Relaxed surfaces of HgCu2SiTe4 (I-42m)

Miller indices refer to the conventional cell with roughly a = 6.1 Å, c = 11.9 Å. A slab's termination, or an adsorbate's site, needn't be the most stable one. Unless it was free, the lattice is the bulk crystal's, which may come from another functional.

A (001) slab (6 Cu, 3 Hg, 3 Si and 12 Te atoms), relaxed in r2SCAN:
24
Lattice="6.1493 0 0 0 6.1493 0 0 0 32.0282" pbc="T T F"
Cu 0 3.075 8.366
Te 4.278 1.558 8.454
Te 1.871 4.592 8.454
Hg 0 0 9.996
Si 3.075 3.075 10.119
Te 1.639 1.664 11.692
Te 4.51 4.486 11.692
Cu 3.075 0 13.031
Cu 0 3.075 13.068
Te 4.736 1.406 14.413
Te 1.414 4.744 14.413
Si 0 0 16.014
Hg 3.075 3.075 16.014
Te 1.414 1.406 17.615
Te 4.736 4.744 17.615
Cu 3.075 0 18.997
Cu 0 3.075 18.961
Te 4.51 1.664 20.336
Te 1.639 4.486 20.336
Si 3.075 3.075 21.909
Hg 0 0 22.033
Te 1.871 1.558 23.574
Te 4.278 4.592 23.574
Cu 0 3.075 23.662

A (001) slab (6 Cu, 3 Hg, 3 Si and 12 Te atoms), relaxed in r2SCAN with the first 12 atoms held:
24
Lattice="6.1493 0 0 0 6.1493 0 0 0 30.4276" pbc="T T F"
Te 4.742 1.407 11.452
Te 1.407 4.742 11.452
Si 0 0 13.053
Hg 3.075 3.075 13.053
Te 1.407 1.407 14.653
Te 4.742 4.742 14.653
Cu 3.075 0 16.014
Cu 0 3.075 16.014
Te 4.482 1.668 17.375
Te 1.668 4.482 17.375
Hg 0 0 18.975
Si 3.075 3.075 18.975
Si 3.075 3.075 6.901
Hg 0 0 7.544
Te 1.829 1.829 8.744
Te 4.32 4.32 8.744
Cu 3.075 0 10.12
Cu 0 3.075 10.12
Te 1.691 1.691 20.575
Te 4.458 4.458 20.575
Cu 3.075 0 21.994
Cu 0 3.075 21.994
Te 5.155 0.994 23.17
Te 0.994 5.155 23.17

A (001) slab (6 Cu, 3 Hg, 3 Si and 12 Te atoms), relaxed in r2SCAN with the first 12 atoms held:
24
Lattice="6.1493 0 0 0 6.1493 0 0 0 30.4276" pbc="T T F"
Te 4.742 1.407 11.452
Te 1.407 4.742 11.452
Si 0 0 13.053
Hg 3.075 3.075 13.053
Te 1.407 1.407 14.653
Te 4.742 4.742 14.653
Cu 3.075 0 16.014
Cu 0 3.075 16.014
Te 4.482 1.668 17.375
Te 1.668 4.482 17.375
Hg 0 0 18.975
Si 3.075 3.075 18.975
Si 3.075 3.075 6.945
Hg 0 0 7.407
Te 1.807 1.807 8.751
Te 4.342 4.342 8.751
Cu 3.075 0 10.122
Cu 0 3.075 10.122
Te 1.694 1.694 20.579
Te 4.456 4.456 20.579
Cu 3.075 0 21.997
Cu 0 3.075 21.997
Te 5.154 0.996 23.161
Te 0.996 5.154 23.161

A (101) slab (12 Cu, 6 Hg, 6 Si and 24 Te atoms), relaxed in r2SCAN with the first 22 atoms held:
48
Lattice="7.3475 0 0 -2.2009 11.1701 0 0 0 30.6332" pbc="T T F"
Te 0.113 1.784 11.845
Te 2.686 7.369 11.845
Hg 4.774 1.186 12.588
Hg 0 6.771 12.588
Te 3.484 3.616 13.33
Te -1.29 9.201 13.33
Cu 1.1 2.878 13.952
Cu 3.674 8.463 13.952
Te -0.106 4.983 14.805
Te 2.468 10.568 14.805
Si 4.774 4.571 15.317
Si 0 10.156 15.317
Te 0.911 1.129 15.828
Te 3.484 6.715 15.828
Cu 5.875 0.679 16.681
Cu 1.1 6.264 16.681
Te 4.887 2.97 17.303
Te 0.113 8.555 17.303
Hg 2.201 2.371 18.045
Hg 4.774 7.956 18.045
Te 0.911 4.802 18.788
Te 3.484 10.387 18.788
Te 1.528 8.018 7.731
Te 6.061 2.778 7.828
Hg 6.889 0.299 8.186
Cu -0.475 7.311 8.984
Cu 3.965 2.044 9.085
Te 2.4 4.013 9.117
Te 5.079 9.146 9.38
Si 2.504 8.889 9.799
Si 0.1 3.462 9.913
Te 6.003 5.5 10.45
Te 1.293 11.112 10.369
Cu 3.54 5.036 11.166
Cu -1.127 10.648 11.178
Cu 1.11 9.611 19.433
Cu 5.902 3.994 19.474
Te 4.61 6.147 20.232
Te 2.154 0.586 20.26
Si 6.982 0.364 20.706
Si 2.169 5.572 20.855
Te 0.739 7.739 21.22
Te 5.866 2.449 21.511
Cu 3.364 2.375 21.56
Cu 5.55 7.94 21.685
Hg 2.728 8.98 22.429
Te 2.197 4.203 22.846
Te 5.077 10.098 22.883

A (102) slab (10 Cu, 5 Hg, 5 Si and 20 Te atoms), relaxed in r2SCAN:
40
Lattice="6.1493 0 0 0 17.0755 0 0 0 23.1454" pbc="T T F"
Te 1.323 4.308 6.91
Te 1.703 8.422 7.087
Te 1.618 12.517 7.28
Te 1.406 16.642 7.267
Hg 2.652 2.106 7.734
Cu 2.609 6.209 7.861
Si 2.755 10.467 7.963
Cu 2.749 14.646 7.986
Cu 0.259 3.962 9.208
Te 4.861 14.577 9.305
Te 4.56 5.827 9.411
Cu 0.181 12.477 9.446
Si 0.076 16.741 9.392
Te 4.891 1.841 9.486
Hg 0.123 8.034 9.497
Te 4.637 10.499 9.561
Te 1.76 3.898 11.347
Cu 3.213 1.777 11.423
Te 1.521 16.887 11.517
Si 3.202 6.003 11.573
Te 1.521 12.194 11.629
Hg 3.133 14.541 11.573
Cu 3.213 10.229 11.723
Te 1.76 8.107 11.799
Te 4.637 1.506 13.584
Hg 0.123 3.972 13.649
Te 4.56 6.178 13.735
Te 4.891 10.164 13.66
Cu 0.181 16.604 13.699
Si 0.076 12.34 13.754
Te 4.861 14.504 13.841
Cu 0.259 8.044 13.938
Si 2.755 1.538 15.182
Cu 2.749 14.435 15.16
Cu 2.609 5.796 15.284
Hg 2.652 9.899 15.411
Te 1.406 12.439 15.879
Te 1.618 16.564 15.866
Te 1.703 3.583 16.058
Te 1.323 7.697 16.235

A (103) slab (8 Cu, 4 Hg, 4 Si and 16 Te atoms), relaxed in r2SCAN with the first 12 atoms held:
32
Lattice="6.1493 0 0 -3.0747 10.9618 0 0 0 27.3061" pbc="T T F"
Hg 3.075 0.613 11.283
Te 1.407 2.881 11.729
Cu 3.075 4.8 12.114
Te 1.668 6.939 12.358
Si 3.075 8.987 12.944
Te 4.742 0.074 13.531
Cu 0 2.213 13.775
Te 4.482 4.132 14.16
Hg 0 6.4 14.606
Te -1.668 8.668 15.051
Cu 0 10.587 15.436
Te 1.668 1.764 15.68
Te 1.179 3.587 7.437
Te 1.143 8.058 8.002
Cu 2.959 2.125 8.141
Hg 2.649 5.874 8.529
Te 4.881 0.988 9.057
Cu 2.596 9.508 9.342
Si -0.029 3.172 9.621
Te -1.372 5.268 10.236
Cu 0.189 7.399 10.28
Te -1.601 9.237 10.869
Si 3.086 3.799 16.274
Te 1.699 5.882 16.834
Cu 3.146 7.98 17.157
Te 1.475 9.939 17.45
Hg -0.001 1.451 18.003
Cu -0.421 5.582 18.105
Te 4.332 3.523 18.458
Si -0.471 9.695 18.96
Te -1.538 7.515 19.242
Te 1.667 0.601 20.149
